Relaxed structures from a DFT study of Al at the Σ19 (116)[1-10] symmetric tilt grain boundary in bcc Mo

They can include metastable forms and reference structures, such as a clean host or a free molecule. Learned potentials proposed many of the starting structures, and made any amorphous part.

A periodic cell (AlMo107), relaxed in r2SCAN with the first 14 atoms held:
108
Lattice="4.4559 6.867 0 -4.4559 6.867 0 0 0 28.1963" pbc="T T T"
Mo 1.114 2.808 0.49
Mo -1.114 4.983 0.503
Mo 1.114 9.675 0.49
Mo -1.114 11.85 0.503
Mo -3.342 7.111 1.03
Mo 1.114 7.111 1.03
Mo -1.114 2.448 1.872
Mo -1.114 9.315 1.872
Mo -1.114 6.894 26.593
Mo 3.342 6.894 26.593
Mo 1.114 4.845 27.133
Mo 1.114 11.712 27.133
Mo -1.114 2.544 27.307
Mo -1.114 9.411 27.307
Mo 1.114 4.705 2.207
Mo 1.114 11.572 2.207
Mo -1.114 6.812 2.65
Mo 3.342 6.811 2.649
Mo 1.114 2.09 3.327
Mo 1.114 8.957 3.327
Mo -1.114 4.302 3.747
Mo -1.114 11.17 3.746
Mo -3.343 6.459 4.238
Mo 1.114 6.459 4.238
Mo -1.114 1.751 4.817
Mo -1.114 8.618 4.819
Mo 1.114 3.937 5.295
Mo 1.115 10.804 5.295
Mo -1.113 6.11 5.78
Mo 3.342 6.109 5.784
Mo -3.341 8.268 6.33
Mo 1.114 8.268 6.33
Mo -1.114 3.576 6.833
Mo -1.113 10.444 6.833
Mo -3.343 5.75 7.329
Mo 1.115 5.75 7.329
Mo -1.113 7.905 7.879
Mo 3.342 7.906 7.88
Mo 1.119 3.217 8.368
Mo 1.11 10.084 8.368
Mo -1.113 5.386 8.862
Mo 3.343 5.389 8.883
Mo -3.34 7.558 9.4
Mo 1.115 7.558 9.401
Mo -1.113 2.861 9.92
Mo -1.113 9.727 9.916
Mo 1.119 5.063 10.365
Mo 1.111 11.93 10.366
Mo -1.113 7.204 10.963
Mo 3.343 7.201 10.975
Mo 1.111 2.478 11.448
Mo 1.12 9.345 11.449
Mo -1.113 4.727 11.847
Mo -1.114 11.576 11.919
Mo -3.345 6.877 12.527
Mo 1.119 6.877 12.527
Mo -1.113 2.044 13.036
Mo -1.113 8.907 13.023
Mo 1.117 4.371 13.255
Mo 1.112 11.238 13.255
Mo 1.154 1.939 14.618
Mo -1.113 4.047 14.586
Mo 1.076 8.806 14.617
Al -1.114 10.949 14.611
Mo -1.114 6.615 15.089
Mo 3.341 6.669 15.055
Mo 1.093 4.404 15.958
Mo 1.134 11.269 15.958
Mo -1.114 2.147 16.284
Mo -1.114 9.004 16.29
Mo -3.344 6.92 16.697
Mo 1.114 6.921 16.698
Mo -1.114 11.627 17.314
Mo -1.115 4.787 17.407
Mo 1.105 2.557 17.826
Mo 1.122 9.423 17.826
Mo -1.115 7.27 18.3
Mo 3.341 7.268 18.3
Mo 1.118 5.122 18.886
Mo 1.11 11.988 18.887
Mo -1.114 2.932 19.356
Mo -1.114 9.802 19.367
Mo -3.343 7.625 19.838
Mo 1.115 7.625 19.839
Mo -1.114 5.471 20.398
Mo 3.342 5.469 20.369
Mo 1.119 3.302 20.9
Mo 1.109 10.169 20.899
Mo -1.114 7.993 21.386
Mo 3.341 7.995 21.387
Mo -3.344 5.842 21.945
Mo 1.116 5.842 21.945
Mo -1.114 3.666 22.431
Mo -1.114 10.534 22.433
Mo -3.341 8.36 22.925
Mo 1.114 8.36 22.926
Mo -1.113 6.195 23.466
Mo 3.342 6.192 23.457
Mo 1.114 4.034 23.986
Mo 1.115 10.901 23.987
Mo -1.114 1.83 24.42
Mo -1.114 8.699 24.417
Mo -3.341 6.558 25.039
Mo 1.114 6.557 25.039
Mo -1.113 4.422 25.513
Mo -1.113 11.29 25.515
Mo 1.114 2.182 25.921
Mo 1.114 9.047 25.922

A periodic cell (AlMo107), relaxed in r2SCAN with the first 14 atoms held:
108
Lattice="4.4559 6.867 0 -4.4559 6.867 0 0 0 28.1963" pbc="T T T"
Mo 1.114 2.808 0.49
Mo -1.114 4.983 0.503
Mo 1.114 9.675 0.49
Mo -1.114 11.85 0.503
Mo -3.342 7.111 1.03
Mo 1.114 7.111 1.03
Mo -1.114 2.448 1.872
Mo -1.114 9.315 1.872
Mo -1.114 6.894 26.593
Mo 3.342 6.894 26.593
Mo 1.114 4.845 27.133
Mo 1.114 11.712 27.133
Mo -1.114 2.544 27.307
Mo -1.114 9.411 27.307
Mo 1.114 4.685 2.208
Mo 1.114 11.55 2.21
Mo -1.115 6.788 2.641
Mo 3.343 6.788 2.641
Mo 1.114 2.052 3.323
Mo 1.114 8.915 3.319
Mo -1.115 4.263 3.743
Mo -1.112 11.129 3.743
Mo -3.342 6.411 4.232
Mo 1.114 6.407 4.241
Mo -1.113 8.555 4.811
Mo 3.343 8.555 4.811
Mo 1.115 3.869 5.288
Mo 1.115 10.736 5.289
Mo -1.11 6.036 5.768
Mo 3.34 6.035 5.768
Mo -3.341 8.179 6.328
Mo 1.115 8.181 6.326
Mo -1.108 3.483 6.82
Mo -1.117 10.35 6.82
Mo -3.341 5.648 7.313
Mo 1.115 5.645 7.344
Mo -1.112 7.792 7.876
Mo 3.342 7.792 7.876
Mo 1.116 3.101 8.35
Mo 1.115 9.963 8.359
Mo -1.109 5.278 8.834
Mo 3.339 5.278 8.835
Mo -3.34 7.42 9.4
Mo 1.116 7.418 9.399
Mo -1.121 2.705 9.889
Mo -1.103 9.572 9.889
Mo 1.116 11.798 10.314
Mo 1.116 4.897 10.414
Mo -1.108 7.048 10.999
Mo 3.341 7.048 10.999
Mo 1.116 2.256 11.41
Mo 1.116 9.144 11.425
Mo -1.137 4.526 11.778
Mo -1.087 11.395 11.778
Mo -3.341 6.714 12.572
Mo 1.116 6.77 12.602
Mo -1.078 1.999 13.069
Al 1.115 4.163 13.126
Mo -1.148 8.865 13.069
Mo 1.115 11.017 13.149
Mo -1.108 4.279 14.493
Mo -1.117 11.144 14.494
Mo 1.115 1.985 14.649
Mo 1.115 8.864 14.64
Mo -1.114 6.791 15.176
Mo 3.344 6.792 15.175
Mo 1.115 4.597 15.829
Mo 1.115 11.47 15.905
Mo -1.118 2.358 16.267
Mo -1.109 9.224 16.269
Mo -3.342 7.088 16.738
Mo 1.115 7.089 16.725
Mo -1.109 4.938 17.368
Mo -1.118 11.805 17.369
Mo 1.114 2.726 17.802
Mo 1.114 9.593 17.803
Mo -1.114 7.423 18.314
Mo 3.342 7.423 18.313
Mo 1.114 5.248 18.846
Mo -3.341 5.246 18.869
Mo -1.11 3.066 19.354
Mo -1.117 9.933 19.354
Mo -3.341 7.75 19.843
Mo 1.115 7.752 19.84
Mo -1.112 5.587 20.39
Mo 3.341 5.587 20.39
Mo 1.114 3.409 20.89
Mo 1.115 10.275 20.89
Mo -1.114 8.096 21.391
Mo 3.343 8.096 21.391
Mo -3.342 5.933 21.938
Mo 1.115 5.931 21.934
Mo -1.114 3.751 22.428
Mo -1.113 10.618 22.428
Mo -3.341 8.438 22.923
Mo 1.115 8.437 22.923
Mo -1.112 6.261 23.464
Mo 3.342 6.261 23.464
Mo 1.115 4.093 23.981
Mo 1.115 10.958 23.981
Mo -1.113 1.884 24.417
Mo -1.114 8.751 24.417
Mo -3.341 6.595 25.038
Mo 1.115 6.595 25.039
Mo -1.113 4.455 25.516
Mo -1.113 11.322 25.517
Mo 1.114 2.211 25.919
Mo 1.114 9.078 25.919

A periodic cell (AlMo107), relaxed in r2SCAN with the first 14 atoms held:
108
Lattice="4.4559 6.867 0 -4.4559 6.867 0 0 0 28.1963" pbc="T T T"
Mo 1.114 2.808 0.49
Mo -1.114 4.983 0.503
Mo 1.114 9.675 0.49
Mo -1.114 11.85 0.503
Mo -3.342 7.111 1.03
Mo 1.114 7.111 1.03
Mo -1.114 2.448 1.872
Mo -1.114 9.315 1.872
Mo -1.114 6.894 26.593
Mo 3.342 6.894 26.593
Mo 1.114 4.845 27.133
Mo 1.114 11.712 27.133
Mo -1.114 2.544 27.307
Mo -1.114 9.411 27.307
Mo 1.114 4.701 2.2
Mo 1.114 11.566 2.203
Mo -1.113 6.804 2.634
Mo 3.34 6.804 2.634
Mo 1.114 2.079 3.326
Mo 1.114 8.945 3.319
Mo -1.113 4.293 3.737
Mo -1.116 11.16 3.737
Mo -3.343 6.447 4.229
Mo 1.113 6.442 4.245
Mo -1.116 1.735 4.808
Mo -1.112 8.602 4.809
Mo 1.114 3.923 5.276
Mo 1.114 10.786 5.287
Mo -1.112 6.097 5.758
Mo 3.34 6.098 5.758
Mo -3.342 8.245 6.325
Mo 1.114 8.246 6.309
Mo -1.12 3.551 6.813
Mo -1.109 10.417 6.813
Mo -3.342 5.73 7.306
Mo 1.114 5.714 7.364
Mo -1.117 7.879 7.853
Mo 3.344 7.878 7.854
Mo 1.114 3.163 8.323
Mo 1.113 10.043 8.345
Mo -1.142 5.362 8.822
Mo 3.37 5.362 8.821
Mo -3.341 7.517 9.379
Mo 1.115 7.574 9.362
Mo -1.087 2.843 9.898
Mo -1.14 9.71 9.898
Mo 1.114 11.893 10.328
Al 1.114 5.025 10.351
Mo -1.083 7.146 10.931
Mo 3.312 7.146 10.931
Mo 1.115 2.394 11.421
Mo 1.115 9.308 11.413
Mo -1.153 4.687 11.829
Mo -1.075 11.554 11.828
Mo -3.342 6.828 12.513
Mo 1.114 6.875 12.51
Mo -1.106 2.018 13.037
Mo -1.123 8.884 13.038
Mo 1.114 4.329 13.131
Mo 1.113 11.16 13.214
Mo 1.115 1.899 14.6
Mo -1.099 4.078 14.57
Mo 1.114 8.769 14.589
Mo -1.129 10.944 14.571
Mo -1.116 6.643 15.135
Mo 3.342 6.644 15.133
Mo 1.114 4.436 15.937
Mo 1.114 11.299 15.96
Mo -1.112 2.184 16.291
Mo -1.117 9.051 16.291
Mo -3.343 6.94 16.733
Mo 1.113 6.94 16.733
Mo -1.114 4.798 17.41
Mo -1.115 11.665 17.41
Mo 1.113 2.586 17.826
Mo 1.113 9.451 17.83
Mo -1.115 7.296 18.322
Mo 3.342 7.296 18.321
Mo 1.114 5.137 18.892
Mo 1.114 12.004 18.895
Mo -1.114 2.954 19.372
Mo -1.114 9.821 19.371
Mo -3.342 7.648 19.857
Mo 1.114 7.648 19.858
Mo -1.114 5.492 20.407
Mo 3.342 5.492 20.407
Mo 1.114 3.319 20.908
Mo 1.114 10.185 20.908
Mo -1.114 8.011 21.403
Mo 3.342 8.011 21.403
Mo -3.342 5.857 21.951
Mo 1.114 5.857 21.95
Mo -1.114 3.681 22.442
Mo -1.114 10.548 22.442
Mo -3.342 8.375 22.935
Mo 1.114 8.374 22.935
Mo -1.114 6.207 23.471
Mo 3.342 6.207 23.471
Mo 1.115 4.045 23.991
Mo 1.115 10.912 23.992
Mo -1.113 1.84 24.425
Mo -1.114 8.707 24.425
Mo -3.341 6.565 25.043
Mo 1.115 6.565 25.041
Mo -1.113 4.429 25.521
Mo -1.113 11.296 25.521
Mo 1.114 2.186 25.927
Mo 1.114 9.053 25.926

A periodic cell (AlMo107), relaxed in r2SCAN with the first 14 atoms held:
108
Lattice="4.4559 6.867 0 -4.4559 6.867 0 0 0 28.1963" pbc="T T T"
Mo 1.114 2.808 0.49
Mo -1.114 4.983 0.503
Mo 1.114 9.675 0.49
Mo -1.114 11.85 0.503
Mo -3.342 7.111 1.03
Mo 1.114 7.111 1.03
Mo -1.114 2.448 1.872
Mo -1.114 9.315 1.872
Mo -1.114 6.894 26.593
Mo 3.342 6.894 26.593
Mo 1.114 4.845 27.133
Mo 1.114 11.712 27.133
Mo -1.114 2.544 27.307
Mo -1.114 9.411 27.307
Mo 1.116 4.703 2.202
Mo 1.115 11.57 2.202
Mo -1.113 6.809 2.643
Mo 3.343 6.809 2.645
Mo 1.115 2.086 3.321
Mo 1.115 8.952 3.321
Mo -1.113 4.299 3.739
Mo -1.113 11.167 3.74
Mo -3.34 6.454 4.23
Mo 1.116 6.455 4.23
Mo -1.111 1.745 4.81
Mo -1.112 8.612 4.81
Mo 1.117 3.93 5.285
Mo 1.117 10.797 5.285
Mo -1.111 6.102 5.772
Mo 3.345 6.101 5.771
Mo -3.339 8.257 6.318
Mo 1.117 8.257 6.318
Mo -1.111 3.565 6.82
Mo -1.111 10.431 6.821
Mo -3.338 5.738 7.313
Mo 1.117 5.738 7.313
Mo -1.11 7.892 7.865
Mo 3.346 7.891 7.865
Mo 1.118 3.202 8.355
Mo 1.118 10.069 8.354
Mo -1.11 5.374 8.852
Mo 3.346 5.373 8.851
Mo -3.336 7.542 9.382
Mo 1.118 7.542 9.382
Mo -1.11 2.836 9.903
Mo -1.109 9.705 9.905
Mo 1.118 5.043 10.335
Mo 1.119 11.909 10.335
Mo -1.109 7.188 10.96
Mo 3.347 7.181 10.954
Mo 1.121 2.452 11.433
Mo 1.117 9.319 11.434
Mo -1.109 4.696 11.839
Mo -1.11 11.558 11.851
Mo -3.336 6.852 12.506
Mo 1.117 6.852 12.506
Mo -1.11 2.029 13.043
Mo -1.11 8.917 13.05
Mo 1.131 4.338 13.218
Mo 1.106 11.204 13.218
Mo 1.119 1.885 14.599
Mo -1.11 4.056 14.576
Mo 1.119 8.752 14.6
Mo -1.109 10.961 14.651
Mo -1.111 6.627 15.115
Mo 3.346 6.656 15.131
Mo 1.082 4.433 15.962
Mo 1.153 11.3 15.962
Mo -1.111 2.185 16.305
Mo -1.11 9.017 16.305
Mo -3.362 6.916 16.756
Mo 1.141 6.916 16.755
Mo -1.111 4.79 17.415
Al -1.11 11.669 17.389
Mo 1.142 2.598 17.832
Mo 1.092 9.466 17.833
Mo -1.111 7.281 18.324
Mo 3.344 7.337 18.343
Mo -3.309 5.13 18.917
Mo 1.088 5.13 18.917
Mo -1.11 2.933 19.378
Mo -1.111 9.79 19.402
Mo -3.337 7.64 19.866
Mo 1.115 7.64 19.866
Mo -1.111 5.491 20.415
Mo 3.344 5.473 20.354
Mo 1.11 3.31 20.913
Mo 1.123 10.177 20.913
Mo -1.111 8.007 21.392
Mo 3.344 8.006 21.411
Mo -3.341 5.859 21.96
Mo 1.118 5.859 21.96
Mo -1.112 3.674 22.438
Mo -1.111 10.546 22.449
Mo -3.342 8.368 22.934
Mo 1.118 8.368 22.934
Mo -1.111 6.201 23.473
Mo 3.344 6.197 23.456
Mo 1.119 4.04 23.992
Mo 1.113 10.907 23.992
Mo -1.112 1.836 24.426
Mo -1.112 8.702 24.418
Mo -3.342 6.561 25.049
Mo 1.117 6.561 25.049
Mo -1.112 4.428 25.519
Mo -1.112 11.295 25.523
Mo 1.116 2.188 25.924
Mo 1.113 9.054 25.925

A periodic cell (AlMo107), relaxed in r2SCAN with the first 14 atoms held:
108
Lattice="4.4559 6.867 0 -4.4559 6.867 0 0 0 28.1963" pbc="T T T"
Mo 1.114 2.808 0.49
Mo -1.114 4.983 0.503
Mo 1.114 9.675 0.49
Mo -1.114 11.85 0.503
Mo -3.342 7.111 1.03
Mo 1.114 7.111 1.03
Mo -1.114 2.448 1.872
Mo -1.114 9.315 1.872
Mo -1.114 6.894 26.593
Mo 3.342 6.894 26.593
Mo 1.114 4.845 27.133
Mo 1.114 11.712 27.133
Mo -1.114 2.544 27.307
Mo -1.114 9.411 27.307
Mo 1.114 4.701 2.202
Mo 1.114 11.569 2.202
Mo -1.114 6.809 2.641
Mo 3.341 6.809 2.641
Mo 1.113 2.085 3.319
Mo 1.113 8.951 3.321
Mo -1.115 4.299 3.736
Mo -1.114 11.166 3.736
Mo -3.342 6.453 4.23
Mo 1.113 6.453 4.227
Mo -1.115 1.743 4.807
Mo -1.113 8.611 4.807
Mo 1.114 3.929 5.284
Mo 1.114 10.796 5.281
Mo -1.114 6.101 5.767
Mo 3.342 6.102 5.767
Mo -3.342 8.257 6.313
Mo 1.113 8.256 6.317
Mo -1.115 3.564 6.813
Mo -1.114 10.43 6.813
Mo -3.343 5.734 7.315
Mo 1.113 5.737 7.312
Mo -1.116 7.89 7.857
Mo 3.343 7.89 7.858
Mo 1.114 3.198 8.357
Mo 1.113 10.065 8.353
Mo -1.112 5.372 8.845
Mo 3.339 5.372 8.845
Mo -3.342 7.537 9.368
Mo 1.113 7.542 9.382
Mo -1.112 2.839 9.892
Mo -1.117 9.706 9.893
Mo 1.113 5.038 10.333
Mo 1.114 11.906 10.346
Mo -1.102 7.18 10.937
Mo 3.329 7.179 10.937
Mo 1.114 2.45 11.432
Mo 1.114 9.34 11.437
Mo -1.115 4.702 11.839
Mo -1.115 11.568 11.839
Mo 1.113 6.833 12.498
Mo -3.343 6.851 12.463
Mo -1.146 2.013 12.999
Mo -1.083 8.879 13.001
Mo 1.114 4.34 13.202
Mo 1.113 11.24 13.248
Al 1.114 1.833 14.624
Mo -1.085 4.004 14.596
Mo 1.114 8.743 14.604
Mo -1.144 10.871 14.596
Mo -1.189 6.625 15.074
Mo 3.417 6.625 15.071
Mo 1.113 4.451 15.967
Mo 1.113 11.264 15.961
Mo -1.124 2.142 16.32
Mo -1.105 9.009 16.321
Mo 1.113 6.919 16.721
Mo -3.342 6.905 16.76
Mo -1.112 4.776 17.412
Mo -1.117 11.643 17.413
Mo 1.113 2.563 17.832
Mo 1.114 9.433 17.835
Mo -1.105 7.271 18.324
Mo 3.332 7.271 18.323
Mo 1.114 5.124 18.905
Mo 1.114 11.984 18.899
Mo -1.112 2.94 19.383
Mo -1.116 9.806 19.383
Mo -3.342 7.628 19.873
Mo 1.114 7.628 19.859
Mo -1.112 5.472 20.408
Mo 3.34 5.473 20.408
Mo 1.114 3.303 20.907
Mo 1.114 10.166 20.913
Mo -1.118 7.994 21.403
Mo 3.346 7.994 21.403
Mo -3.342 5.84 21.954
Mo 1.114 5.844 21.954
Mo -1.113 3.668 22.448
Mo -1.115 10.535 22.448
Mo -3.342 8.362 22.942
Mo 1.114 8.362 22.938
Mo -1.114 6.197 23.472
Mo 3.343 6.196 23.472
Mo 1.114 4.035 23.993
Mo 1.114 10.902 23.996
Mo -1.114 1.831 24.426
Mo -1.113 8.697 24.427
Mo -3.342 6.558 25.044
Mo 1.115 6.557 25.045
Mo -1.114 4.424 25.522
Mo -1.112 11.291 25.523
Mo 1.114 2.183 25.928
Mo 1.114 9.047 25.927

A periodic cell (AlMo107), relaxed in r2SCAN with the first 14 atoms held:
108
Lattice="4.4559 6.867 0 -4.4559 6.867 0 0 0 28.1963" pbc="T T T"
Mo 1.114 2.808 0.49
Mo -1.114 4.983 0.503
Mo 1.114 9.675 0.49
Mo -1.114 11.85 0.503
Mo -3.342 7.111 1.03
Mo 1.114 7.111 1.03
Mo -1.114 2.448 1.872
Mo -1.114 9.315 1.872
Mo -1.114 6.894 26.593
Mo 3.342 6.894 26.593
Mo 1.114 4.845 27.133
Mo 1.114 11.712 27.133
Mo -1.114 2.544 27.307
Mo -1.114 9.411 27.307
Mo 1.115 4.703 2.204
Mo 1.114 11.57 2.204
Mo -1.114 6.809 2.643
Mo 3.341 6.809 2.643
Mo 1.114 2.086 3.323
Mo 1.114 8.953 3.322
Mo -1.114 4.3 3.741
Mo -1.115 11.167 3.74
Mo -3.342 6.454 4.234
Mo 1.113 6.454 4.234
Mo -1.113 1.745 4.811
Mo -1.114 8.612 4.811
Mo 1.114 3.93 5.288
Mo 1.114 10.798 5.287
Mo -1.113 6.103 5.77
Mo 3.341 6.102 5.77
Mo -3.342 8.257 6.321
Mo 1.114 8.258 6.319
Mo -1.114 3.565 6.822
Mo -1.114 10.432 6.822
Mo -3.342 5.737 7.317
Mo 1.114 5.737 7.323
Mo -1.115 7.892 7.868
Mo 3.342 7.892 7.867
Mo 1.114 3.203 8.361
Mo 1.113 10.068 8.356
Mo -1.113 5.375 8.848
Mo 3.34 5.375 8.848
Mo -3.342 7.542 9.388
Mo 1.114 7.542 9.385
Mo -1.109 2.84 9.905
Mo -1.119 9.707 9.905
Mo 1.114 11.906 10.336
Mo 1.114 5.041 10.365
Mo -1.119 7.186 10.958
Mo 3.347 7.186 10.957
Mo 1.114 9.319 11.427
Mo 1.114 2.462 11.456
Mo -1.103 4.7 11.84
Mo -1.126 11.567 11.84
Mo -3.343 6.851 12.512
Mo 1.114 6.865 12.512
Mo -1.119 2.044 13.041
Mo -1.111 8.911 13.041
Mo 1.115 11.194 13.196
Mo 1.114 4.375 13.296
Mo 1.115 1.896 14.615
Mo -1.142 4.072 14.589
Mo 1.115 8.749 14.583
Mo -1.085 10.938 14.588
Mo -1.078 6.624 15.131
Mo 3.304 6.623 15.131
Al 1.114 4.397 15.986
Mo 1.114 11.294 15.966
Mo -1.08 2.187 16.294
Mo -1.149 9.054 16.295
Mo -3.343 6.923 16.735
Mo 1.113 6.992 16.749
Mo -1.145 4.783 17.411
Mo -1.085 11.649 17.412
Mo 1.113 9.422 17.824
Mo 1.113 2.533 17.869
Mo -1.112 7.276 18.319
Mo 3.338 7.275 18.319
Mo 1.114 5.108 18.818
Mo 1.114 11.996 18.912
Mo -1.123 2.934 19.374
Mo -1.105 9.8 19.374
Mo -3.342 7.633 19.852
Mo 1.114 7.63 19.867
Mo -1.113 5.484 20.407
Mo 3.34 5.484 20.407
Mo 1.113 3.312 20.915
Mo 1.114 10.169 20.901
Mo -1.115 7.997 21.397
Mo 3.342 7.997 21.396
Mo 1.114 5.842 21.927
Mo -3.342 5.843 21.954
Mo -1.111 3.67 22.44
Mo -1.118 10.537 22.439
Mo -3.342 8.361 22.927
Mo 1.114 8.365 22.935
Mo -1.11 6.197 23.472
Mo 3.339 6.197 23.472
Mo 1.114 4.037 23.992
Mo 1.114 10.903 23.987
Mo -1.114 1.833 24.422
Mo -1.114 8.7 24.422
Mo -3.341 6.56 25.044
Mo 1.114 6.556 25.035
Mo -1.115 4.424 25.519
Mo -1.112 11.291 25.519
Mo 1.114 2.185 25.922
Mo 1.114 9.047 25.926

A periodic cell (AlMo107), relaxed in r2SCAN with the first 14 atoms held:
108
Lattice="4.4559 6.867 0 -4.4559 6.867 0 0 0 28.1963" pbc="T T T"
Mo 1.114 2.808 0.49
Mo -1.114 4.983 0.503
Mo 1.114 9.675 0.49
Mo -1.114 11.85 0.503
Mo -3.342 7.111 1.03
Mo 1.114 7.111 1.03
Mo -1.114 2.448 1.872
Mo -1.114 9.315 1.872
Mo -1.114 6.894 26.593
Mo 3.342 6.894 26.593
Mo 1.114 4.845 27.133
Mo 1.114 11.712 27.133
Mo -1.114 2.544 27.307
Mo -1.114 9.411 27.307
Mo 1.115 4.694 2.202
Mo 1.115 11.56 2.202
Mo -1.114 6.797 2.639
Mo 3.343 6.796 2.638
Mo 1.115 2.063 3.317
Mo 1.114 8.93 3.316
Mo -1.113 4.278 3.736
Mo -1.113 11.144 3.737
Mo -3.341 6.427 4.228
Mo 1.115 6.427 4.229
Mo -1.112 8.577 4.802
Mo 3.343 8.578 4.804
Mo 1.116 3.893 5.279
Mo 1.115 10.759 5.279
Mo -1.112 6.06 5.764
Mo 3.343 6.061 5.762
Mo -3.34 8.209 6.312
Mo 1.115 8.209 6.313
Mo -1.112 3.514 6.808
Mo -1.112 10.379 6.813
Mo -3.341 5.683 7.308
Mo 1.116 5.683 7.308
Mo -1.112 7.83 7.854
Mo 3.344 7.832 7.857
Mo 1.114 3.135 8.345
Mo 1.118 10.002 8.345
Mo -1.112 5.311 8.835
Mo 3.344 5.309 8.826
Mo -3.341 7.467 9.377
Mo 1.119 7.466 9.377
Mo -1.111 2.76 9.879
Mo -1.111 9.62 9.895
Mo 1.121 4.963 10.32
Mo 1.112 11.83 10.321
Mo -1.111 7.092 10.96
Mo 3.345 7.105 10.953
Mo 1.123 2.345 11.416
Mo 1.11 9.213 11.416
Mo -1.111 4.595 11.803
Mo -1.112 11.463 11.795
Mo -3.332 6.759 12.532
Mo 1.111 6.761 12.532
Mo -1.111 2.013 13.022
Mo -1.113 8.824 13.071
Mo 1.13 4.204 13.177
Mo 1.102 11.069 13.177
Mo 1.068 1.899 14.634
Mo -1.111 4.163 14.553
Mo 1.167 8.767 14.636
Mo -1.111 10.892 14.562
Al 3.345 6.733 14.947
Mo -1.111 6.689 15.156
Mo 1.123 4.541 15.94
Mo 1.111 11.41 15.939
Mo -1.112 2.271 16.299
Mo -1.111 9.114 16.296
Mo -3.313 7.018 16.787
Mo 1.089 7.019 16.785
Mo -1.111 4.843 17.401
Mo -1.112 11.737 17.388
Mo 1.118 2.653 17.831
Mo 1.114 9.52 17.831
Mo -1.112 7.348 18.333
Mo 3.344 7.36 18.32
Mo -3.34 5.19 18.899
Mo 1.117 5.19 18.899
Mo -1.111 3.011 19.378
Mo -1.112 9.877 19.365
Mo -3.341 7.702 19.877
Mo 1.117 7.702 19.877
Mo -1.112 5.536 20.401
Mo 3.344 5.531 20.407
Mo 1.113 3.361 20.912
Mo 1.118 10.228 20.912
Mo -1.112 8.047 21.401
Mo 3.344 8.046 21.394
Mo -3.342 5.892 21.956
Mo 1.118 5.892 21.956
Mo -1.112 3.713 22.443
Mo -1.112 10.579 22.44
Mo -3.34 8.405 22.942
Mo 1.116 8.405 22.943
Mo -1.112 6.233 23.472
Mo 3.344 6.233 23.474
Mo 1.116 4.068 23.993
Mo 1.115 10.935 23.993
Mo -1.113 1.86 24.421
Mo -1.113 8.729 24.425
Mo -3.341 6.579 25.048
Mo 1.116 6.579 25.048
Mo -1.112 4.439 25.523
Mo -1.113 11.307 25.521
Mo 1.115 2.198 25.928
Mo 1.114 9.065 25.929

A slab (AlMo107), relaxed in r2SCAN with the first 14 atoms held:
108
Lattice="4.4559 6.867 0 -4.4559 6.867 0 0 0 39.98" pbc="T T F"
Mo -1.113 6.954 18.646
Mo 3.343 6.954 18.646
Mo 1.115 4.88 19.193
Mo 1.115 11.747 19.193
Mo -1.113 2.616 19.312
Mo -1.113 9.483 19.312
Mo 1.115 2.745 20.704
Mo -1.113 4.949 20.741
Mo 1.115 9.612 20.704
Mo -1.113 11.816 20.741
Mo -3.341 7.062 21.288
Mo 1.115 7.062 21.288
Mo -1.113 2.389 22.086
Mo -1.113 9.256 22.086
Mo -1.112 4.165 6.5
Mo -1.112 11.032 6.5
Mo 1.115 1.92 6.999
Mo 1.115 8.787 6.999
Mo -1.112 6.511 7.423
Mo 3.343 6.511 7.424
Mo 1.115 4.421 7.795
Mo 1.115 11.288 7.795
Mo -1.112 2.303 8.276
Mo -1.112 9.17 8.276
Mo -3.34 6.991 8.816
Mo 1.115 6.991 8.816
Mo -1.113 4.831 9.397
Mo -1.113 11.698 9.397
Mo 1.115 2.664 9.897
Mo 1.115 9.531 9.897
Mo -1.113 7.352 10.406
Mo 3.343 7.352 10.406
Mo -3.34 5.18 10.884
Mo 1.115 5.18 10.884
Mo -1.113 3.002 11.396
Mo -1.113 9.869 11.396
Mo -3.34 7.701 11.907
Mo 1.115 7.701 11.907
Mo -1.113 5.54 12.44
Mo 3.343 5.54 12.44
Mo 1.115 3.379 12.954
Mo 1.115 10.246 12.954
Mo -1.113 8.068 13.436
Mo 3.343 8.068 13.436
Mo -3.341 5.91 13.975
Mo 1.115 5.91 13.975
Mo -1.113 3.738 14.47
Mo -1.113 10.605 14.47
Mo -3.341 8.426 14.959
Mo 1.115 8.426 14.959
Mo -1.113 6.261 15.511
Mo 3.343 6.261 15.511
Mo 1.115 4.107 16.023
Mo 1.115 10.974 16.023
Mo -1.113 1.896 16.448
Mo -1.113 8.763 16.449
Mo -3.341 6.625 17.088
Mo 1.115 6.625 17.088
Mo -1.113 4.499 17.547
Mo -1.113 11.366 17.548
Mo 1.115 2.257 17.933
Mo 1.115 9.124 17.933
Mo 1.115 4.638 22.429
Mo 1.115 11.505 22.429
Mo -1.112 6.748 22.876
Mo 3.343 6.748 22.875
Mo 1.116 2.022 23.543
Mo 1.115 8.889 23.543
Mo -1.112 4.238 23.957
Mo -1.112 11.103 23.963
Mo -3.341 6.388 24.459
Mo 1.116 6.388 24.459
Mo -1.112 8.549 25.03
Mo 3.344 8.547 25.035
Mo 1.117 3.867 25.505
Mo 1.114 10.734 25.505
Mo -1.112 6.039 26.005
Mo 3.344 6.039 26.001
Mo -3.339 8.198 26.542
Mo 1.115 8.198 26.542
Mo -1.112 3.505 27.025
Mo -1.112 10.37 27.048
Mo -3.339 5.671 27.542
Mo 1.115 5.671 27.542
Mo -1.112 7.826 28.07
Mo 3.344 7.827 28.082
Mo 1.122 3.135 28.574
Mo 1.11 10.001 28.574
Mo -1.112 5.308 29.09
Mo 3.344 5.312 29.091
Mo -3.344 7.486 29.569
Mo 1.121 7.486 29.569
Mo -1.111 2.814 30.078
Mo -1.112 9.64 30.136
Mo 1.114 4.971 30.59
Mo 1.119 11.838 30.59
Mo -1.111 7.098 31.151
Mo 3.344 7.117 31.168
Mo 1.088 2.439 31.667
Mo 1.145 9.306 31.667
Mo -1.111 11.472 32.144
Mo -1.111 4.539 32.21
Mo -3.308 6.66 32.563
Mo 1.085 6.66 32.563
Mo -1.111 2.094 32.976
Al -1.111 8.922 33.137
Mo 1.182 4.238 33.453
Mo 1.051 11.104 33.453
